Relaxed structures: Im-3m Mo(110) on I41/amd ScPO4(110)

8 cells of Mo(110) on 2 of ScPO4(110), with [1-1-1] along [1-1-1]; the film is strained by +0.6% and −4.7% in the plane and +1.4% along its normal. The learned potential PET-MAD placed the film on the substrate, for up to three pairs of terminations. DFT then relaxed up to 6 Å on each side of the interface, with the rest of the substrate held and the rest of the film rigid, and the same atoms of each slab alone.

The interface (Mo48O64P16Sc16), relaxed in r2SCAN+rVV10:
144
Lattice="5.4712 0 0 0.6718 9.8337 0 0 0 44.8" pbc="T T F"
O 4.253 1.14 6.839
O 4.302 3.771 6.83
O 1.853 6.057 6.839
O 1.902 8.688 6.83
P 4.271 2.458 7.622
P 1.872 7.375 7.622
Sc 5.805 4.914 7.857
Sc 3.406 9.831 7.857
O 2.993 2.186 8.509
O 5.541 2.737 8.521
O 0.593 7.103 8.509
O 3.142 7.654 8.521
O 1.24 0.353 9.244
O 4.311 5.27 9.244
O 1.826 4.567 9.251
O 4.897 9.484 9.251
Sc 1.536 2.459 10.032
Sc 4.607 7.376 10.032
P 5.47 0.001 10.082
P 3.071 4.917 10.082
O 5.291 1.271 10.915
O 3.254 3.644 10.91
O 2.892 6.188 10.915
O 0.854 8.561 10.91
O 2.549 1.269 11.539
O 0.525 3.646 11.54
O 5.62 6.186 11.539
O 3.596 8.563 11.54
P 2.736 0 12.384
Sc 4.271 2.458 12.384
P 0.336 4.917 12.384
Sc 1.872 7.375 12.384
O 3.962 0.38 13.222
O 4.581 4.537 13.222
O 1.562 5.297 13.222
O 2.181 9.454 13.222
O 0.309 2.078 13.865
O 2.762 2.838 13.865
O 3.381 6.995 13.865
O 5.833 7.755 13.865
Sc 0 0 14.704
P 1.536 2.458 14.704
Sc 3.071 4.917 14.704
P 4.607 7.375 14.704
O 1.732 1.19 15.542
O 1.339 3.727 15.542
O 4.804 6.107 15.542
O 4.411 8.644 15.542
O 4.468 1.19 16.185
O 4.075 3.727 16.185
O 2.068 6.107 16.185
O 1.675 8.644 16.185
Sc 2.736 0 17.024
P 4.271 2.458 17.024
Sc 0.336 4.917 17.024
P 1.872 7.375 17.024
O 3.045 2.078 17.863
O 5.498 2.838 17.863
O 0.645 6.995 17.863
O 3.098 7.755 17.863
O 1.226 0.38 18.505
O 1.845 4.537 18.505
O 4.298 5.297 18.505
O 4.917 9.454 18.505
P 0 0 19.344
Sc 1.536 2.458 19.344
P 3.071 4.917 19.344
Sc 4.607 7.375 19.344
O 5.274 1.275 20.179
O 3.267 3.646 20.183
O 2.876 6.188 20.183
O 0.869 8.559 20.179
O 2.527 1.272 20.827
O 0.536 3.647 20.831
O 5.607 6.187 20.831
O 3.616 8.562 20.827
P 2.736 0 21.67
Sc 4.264 2.455 21.66
P 0.336 4.917 21.674
Sc 1.879 7.379 21.66
O 3.965 0.403 22.498
O 4.595 4.522 22.528
O 1.549 5.312 22.528
O 2.178 9.431 22.499
O 2.732 2.898 23.119
O 3.411 6.936 23.118
O 0.266 2.091 23.165
O 5.878 7.744 23.165
Sc 0 0 24.027
P 1.531 2.44 23.958
Sc 3.072 4.918 23.973
P 4.612 7.395 23.957
O 1.811 1.131 24.698
O 4.331 8.705 24.695
O 1.335 3.659 24.913
O 4.807 6.177 24.913
Mo 5.313 3.605 26.759
Mo 2.713 3.711 26.789
Mo 3.428 6.128 26.789
Mo 0.828 6.235 26.759
Mo 1.771 1.147 26.855
Mo 4.371 8.693 26.854
Mo 4.535 1.264 26.963
Mo 1.606 8.575 26.963
Mo 1.69 4.918 29.022
Mo 4.451 4.923 29.022
Mo 2.734 0.004 29.117
Mo 5.47 0.003 29.126
Mo 0.851 2.471 29.068
Mo 3.563 2.471 29.088
Mo 2.577 7.37 29.088
Mo 5.289 7.37 29.068
Mo 4.524 1.239 31.347
Mo 2.64 3.7 31.33
Mo 5.384 3.694 31.331
Mo 0.757 6.147 31.331
Mo 3.501 6.141 31.33
Mo 1.617 8.602 31.347
Mo 1.794 1.236 31.353
Mo 4.347 8.605 31.353
Mo 2.734 0.003 33.607
Mo 5.47 0.003 33.607
Mo 0.851 2.462 33.607
Mo 3.586 2.462 33.607
Mo 1.702 4.92 33.607
Mo 4.438 4.92 33.607
Mo 2.554 7.379 33.607
Mo 5.29 7.379 33.607
Mo 1.796 1.231 35.858
Mo 4.532 1.231 35.858
Mo 2.648 3.69 35.858
Mo 5.384 3.69 35.858
Mo 0.764 6.148 35.858
Mo 3.5 6.148 35.858
Mo 1.616 8.607 35.858
Mo 4.352 8.607 35.858
Mo 0.003 0.005 38.039
Mo 2.739 0.005 38.039
Mo 0.855 2.464 38.039
Mo 3.591 2.464 38.039
Mo 1.707 4.922 38.039
Mo 4.442 4.922 38.039
Mo 2.559 7.381 38.039
Mo 5.294 7.381 38.039

The strained slab of Im-3m Mo(110) alone (Mo48), relaxed in r2SCAN+rVV10:
48
Lattice="5.4712 0 0 0.6718 9.8337 0 0 0 25.6" pbc="T T F"
Mo 1.787 1.238 7.196
Mo 4.521 1.237 7.196
Mo 2.637 3.696 7.196
Mo 5.374 3.697 7.196
Mo 0.754 6.155 7.196
Mo 3.49 6.155 7.196
Mo 1.605 8.613 7.196
Mo 4.343 8.614 7.196
Mo 2.728 0.009 9.386
Mo 5.463 0.009 9.385
Mo 0.844 2.467 9.385
Mo 3.58 2.467 9.386
Mo 1.696 4.926 9.386
Mo 4.432 4.926 9.385
Mo 2.548 7.384 9.385
Mo 5.283 7.384 9.386
Mo 1.786 1.238 11.656
Mo 4.521 1.238 11.655
Mo 2.638 3.696 11.655
Mo 5.373 3.696 11.656
Mo 0.754 6.155 11.656
Mo 3.49 6.155 11.656
Mo 1.606 8.613 11.656
Mo 4.341 8.613 11.655
Mo 2.728 0.009 13.922
Mo 5.463 0.009 13.922
Mo 0.844 2.467 13.922
Mo 3.579 2.467 13.922
Mo 1.696 4.926 13.922
Mo 4.431 4.926 13.922
Mo 2.547 7.384 13.922
Mo 5.283 7.384 13.922
Mo 1.79 1.237 16.173
Mo 4.525 1.237 16.173
Mo 2.642 3.695 16.173
Mo 5.377 3.695 16.173
Mo 0.758 6.153 16.173
Mo 3.493 6.153 16.173
Mo 1.61 8.612 16.173
Mo 4.345 8.612 16.173
Mo 2.732 0.011 18.354
Mo 5.467 0.011 18.354
Mo 0.848 2.469 18.354
Mo 3.584 2.469 18.354
Mo 1.7 4.928 18.354
Mo 4.436 4.928 18.354
Mo 2.552 7.386 18.354
Mo 5.287 7.386 18.354
